Relaxed structures from a DFT study of AlCl3 adsorbed on 4H-SiC(0001), with one H on each top Si atom

They can include metastable forms and reference structures, such as a clean host or a free molecule. Learned potentials proposed many of the starting structures, and made any amorphous part.

A slab (AlC48Cl3H24Si48), relaxed in r2SCAN+rVV10 with the first 36 atoms held:
124
Lattice="10.6518 0 0 -5.3259 9.2248 0 0 0 32" pbc="T T F"
H 0 0 5
H 5.326 0 5
H 2.663 1.537 5
H 7.989 1.537 5
H 0 3.075 5
H 5.326 3.075 5
H -2.663 4.612 5
H 2.663 4.612 5
H 0 6.15 5
H 5.326 6.15 5
H -2.663 7.687 5
H 2.663 7.687 5
C 0 0 6.098
C 5.326 0 6.098
C 2.663 1.537 6.098
C 7.989 1.537 6.098
C 0 3.075 6.098
C 5.326 3.075 6.098
C -2.663 4.612 6.098
C 2.663 4.612 6.098
C 0 6.15 6.098
C 5.326 6.15 6.098
C -2.663 7.687 6.098
C 2.663 7.687 6.098
Si 3.551 0 6.729
Si 8.877 0 6.729
Si 0.888 1.537 6.729
Si 6.213 1.537 6.729
Si -1.775 3.075 6.729
Si 3.551 3.075 6.729
Si 0.888 4.612 6.729
Si 6.213 4.612 6.729
Si -1.775 6.15 6.729
Si 3.551 6.15 6.729
Si -4.438 7.687 6.729
Si 0.888 7.687 6.729
C 3.551 0 8.617
C 8.877 0 8.617
C 0.888 1.537 8.617
C 6.214 1.537 8.617
C -1.775 3.075 8.617
C 3.551 3.075 8.617
C 0.888 4.612 8.617
C 6.214 4.612 8.617
C -1.775 6.15 8.617
C 3.551 6.149 8.617
C -4.439 7.688 8.617
C 0.888 7.686 8.617
Si 0 0 9.246
Si 5.326 0 9.245
Si 2.663 1.538 9.246
Si 7.989 1.537 9.246
Si 0 3.075 9.246
Si 5.327 3.075 9.245
Si -2.663 4.612 9.246
Si 2.663 4.612 9.246
Si 0 6.149 9.246
Si 5.326 6.15 9.245
Si -2.663 7.688 9.245
Si 2.663 7.686 9.245
C -0.001 0 11.131
C 5.326 0 11.126
C 2.663 1.538 11.131
C 7.99 1.537 11.131
C 0 3.075 11.132
C 5.327 3.075 11.127
C -2.662 4.612 11.131
C 2.663 4.611 11.131
C -0.001 6.149 11.131
C 5.326 6.149 11.126
C -2.664 7.688 11.127
C 2.662 7.686 11.127
Si 1.776 -0.001 11.766
Si 4.441 1.537 11.763
Si 9.764 1.536 11.764
Si 1.777 3.075 11.764
Si 7.101 3.075 11.766
Si -0.888 4.613 11.764
Si 4.44 4.612 11.763
Si 1.775 6.15 11.766
Si -3.552 6.152 11.763
Si -0.889 7.689 11.763
Si 4.437 7.685 11.763
Si 1.774 9.222 11.763
C 1.775 0 13.657
C -0.888 1.537 13.666
C 4.441 1.538 13.651
C 1.776 3.074 13.666
C 7.101 3.075 13.657
C -0.888 4.612 13.666
C 4.441 4.611 13.651
C 1.775 6.149 13.657
C -3.552 6.152 13.651
C -0.89 7.689 13.651
C 4.436 7.685 13.651
C 1.774 9.222 13.651
Si 0 3.075 14.232
Si 5.326 0 14.273
Si 2.671 1.532 14.277
Si 7.98 1.533 14.277
Si 5.326 3.075 14.276
Si 2.671 4.617 14.277
Si 7.98 4.616 14.277
Si 5.326 6.149 14.273
Si 0.001 6.159 14.277
Si -2.663 7.686 14.276
Si 2.663 7.687 14.276
Si 5.327 9.215 14.277
H 5.326 0 15.762
H 2.687 1.54 15.762
H 7.979 1.516 15.762
H 0 3.073 15.782
H 5.323 3.074 15.765
H -2.673 4.634 15.762
H 2.687 4.609 15.762
H 5.326 6.15 15.762
H -0.014 6.168 15.762
H -2.663 7.684 15.765
H 2.664 7.689 15.765
H 5.312 9.205 15.762
Al 0.004 3.075 17.834
Cl 1.037 1.292 18.139
Cl 8.595 3.076 18.144
Cl 1.035 4.861 18.133

A slab (AlC48Cl3H24Si48), relaxed in r2SCAN+rVV10 with the first 36 atoms held:
124
Lattice="10.6518 0 0 -5.3259 9.2248 0 0 0 32" pbc="T T F"
H 0 0 5
H 5.326 0 5
H 2.663 1.537 5
H 7.989 1.537 5
H 0 3.075 5
H 5.326 3.075 5
H -2.663 4.612 5
H 2.663 4.612 5
H 0 6.15 5
H 5.326 6.15 5
H -2.663 7.687 5
H 2.663 7.687 5
C 0 0 6.098
C 5.326 0 6.098
C 2.663 1.537 6.098
C 7.989 1.537 6.098
C 0 3.075 6.098
C 5.326 3.075 6.098
C -2.663 4.612 6.098
C 2.663 4.612 6.098
C 0 6.15 6.098
C 5.326 6.15 6.098
C -2.663 7.687 6.098
C 2.663 7.687 6.098
Si 3.551 0 6.729
Si 8.877 0 6.729
Si 0.888 1.537 6.729
Si 6.213 1.537 6.729
Si -1.775 3.075 6.729
Si 3.551 3.075 6.729
Si 0.888 4.612 6.729
Si 6.213 4.612 6.729
Si -1.775 6.15 6.729
Si 3.551 6.15 6.729
Si -4.438 7.687 6.729
Si 0.888 7.687 6.729
C 3.551 0 8.616
C 8.877 -0.001 8.617
C 0.887 1.538 8.617
C 6.213 1.537 8.617
C -1.775 3.075 8.616
C 3.551 3.075 8.617
C 0.888 4.613 8.618
C 6.214 4.612 8.617
C -1.775 6.15 8.618
C 3.551 6.15 8.616
C -4.437 7.687 8.617
C 0.888 7.687 8.618
Si 0 0 9.246
Si 5.325 -0.001 9.246
Si 2.663 1.537 9.245
Si 7.989 1.537 9.245
Si -0.001 3.075 9.246
Si 5.326 3.075 9.246
Si -2.662 4.612 9.246
Si 2.663 4.613 9.246
Si 0 6.15 9.247
Si 5.326 6.15 9.245
Si -2.662 7.688 9.246
Si 2.663 7.686 9.246
C 0 0 11.127
C 2.663 1.537 11.126
C 7.989 1.537 11.126
C -0.001 3.075 11.13
C 5.326 3.075 11.127
C -2.662 4.612 11.13
C 2.663 4.613 11.13
C 0 6.15 11.136
C 5.326 6.15 11.126
C -2.662 7.688 11.13
C 2.663 7.686 11.131
C -0.001 9.224 11.131
Si 1.775 0.001 11.764
Si 7.102 0.001 11.762
Si 4.438 1.538 11.764
Si 9.764 1.536 11.764
Si 1.776 3.073 11.762
Si 7.101 3.074 11.763
Si -0.888 4.611 11.766
Si 4.44 4.612 11.764
Si 1.777 6.15 11.766
Si 7.1 6.15 11.762
Si -0.888 7.689 11.766
Si 4.44 7.687 11.764
C 7.103 0.003 13.648
C 1.777 3.071 13.648
C 7.098 6.15 13.648
C 1.775 0 13.653
C -0.888 1.537 13.653
C 4.438 1.538 13.653
C 7.101 3.074 13.653
C -0.888 4.611 13.671
C 4.439 4.612 13.653
C 1.777 6.149 13.672
C -0.888 7.688 13.672
C 4.439 7.687 13.653
Si 0 6.149 14.236
Si 0 0 14.275
Si 5.334 0.01 14.277
Si 2.664 1.536 14.275
Si 7.99 1.539 14.275
Si 0.008 3.065 14.277
Si 5.326 3.075 14.275
Si 2.668 4.6 14.277
Si 7.976 4.614 14.277
Si 5.324 6.149 14.275
Si -2.675 7.685 14.277
Si 2.668 7.699 14.277
H 0 0 15.764
H 5.351 0.02 15.761
H 2.663 1.537 15.764
H 7.989 1.537 15.764
H 0.025 3.056 15.762
H 5.326 3.075 15.763
H 2.668 4.58 15.761
H 7.959 4.624 15.761
H 0 6.149 15.786
H 5.326 6.149 15.764
H -2.692 7.675 15.762
H 2.667 7.718 15.762
Al -0.001 6.148 17.835
Cl -1.044 4.37 18.138
Cl 2.061 6.134 18.137
Cl -1.02 7.941 18.138
